Relaxed surfaces of LaYSe2F2 (R-3m)

Miller indices refer to the conventional cell with roughly a = 4.2 Å, c = 27.5 Å. A slab's termination, or an adsorbate's site, needn't be the most stable one. Unless it was free, the lattice is the bulk crystal's, which may come from another functional.

A (01-12) slab (8 F, 4 La, 8 Se and 4 Y atoms), relaxed in r2SCAN+rVV10:
24
Lattice="4.1941 0 0 0 9.4203 0 0 0 28.3095" pbc="T T F"
F 0 8.946 7.855
Se 2.097 5.568 8.031
La 2.097 8.435 8.874
Y 0 4.059 9.076
Se 2.097 2.085 9.566
F 0 7.655 10.029
F 2.097 8.359 11.296
Se 0 4.621 11.775
Y 2.097 2.744 12.356
La 0 7.595 12.4
Se 0 1.045 13.232
F 2.097 6.947 13.447
F 0 7.225 14.863
Se 2.097 3.707 15.078
La 2.097 6.577 15.909
Y 0 2.008 15.954
Se 2.097 0.131 16.534
F 0 5.814 17.014
F 2.097 6.518 18.28
Se 0 2.667 18.744
Y 2.097 0.693 19.234
La 0 5.738 19.436
Se 0 8.604 20.279
F 2.097 5.227 20.455

A (01-18) slab (10 F, 5 La, 10 Se and 5 Y atoms), relaxed in r2SCAN+rVV10:
30
Lattice="4.1941 0 0 0 13.2928 0 0 0 26.6786" pbc="T T F"
F 0 6.224 7.526
Se 0 10.217 8.142
La 2.097 5.446 8.432
Se 0 0.692 8.58
Y 2.097 12.073 8.667
F 0 4.168 8.83
F 2.097 3.909 10.221
Se 2.097 7.385 10.538
La 0 2.65 10.784
Y 0 9.356 10.773
Se 2.097 11.201 11.296
F 2.097 1.588 11.386
F 0 1.167 12.736
Se 0 4.772 13.068
La 2.097 0.059 13.339
Y 2.097 6.706 13.339
Se 0 8.639 13.611
F 0 12.245 13.943
F 2.097 11.823 15.292
Se 2.097 2.21 15.383
Y 0 4.055 15.906
La 0 10.762 15.895
Se 2.097 6.027 16.14
F 2.097 9.503 16.458
F 0 9.244 17.849
Y 2.097 1.339 18.012
Se 0 12.719 18.099
La 2.097 7.965 18.247
Se 0 3.194 18.537
F 0 7.188 19.153

A (01-15) slab (10 F, 5 La, 10 Se and 5 Y atoms), relaxed in r2SCAN+rVV10 with the first 12 atoms held:
30
Lattice="4.1941 0 0 2.0971 10.9328 0 0 0 30.2032" pbc="T T F"
La 4.194 9.798 12.518
F 2.097 8.802 13.309
Se 2.097 5.27 13.869
Y 4.194 3.326 14.03
Se 2.097 1.382 14.191
F 4.194 8.783 14.751
La 2.097 7.787 15.543
F 4.194 6.791 16.334
Se 4.194 3.259 16.894
Y 2.097 1.315 17.055
Se 2.097 10.303 17.216
F 2.097 6.772 17.776
Se 2.097 9.271 7.765
Se 2.097 5.532 8.18
Y 4.194 7.472 8.317
F 2.097 1.571 8.653
La 4.194 0.744 9.389
F 4.194 10.615 10.33
Y 2.097 5.209 10.874
Se 4.194 7.163 11.1
Se 4.194 3.267 11.254
F 2.097 10.83 11.765
La 4.194 5.787 18.495
F 2.097 4.7 19.347
Y 2.097 9.916 19.889
Se 2.097 1.011 20.082
Se 4.194 8.169 20.426
F 4.194 4.719 20.76
La 2.097 3.56 21.387
F 4.194 2.993 22.498
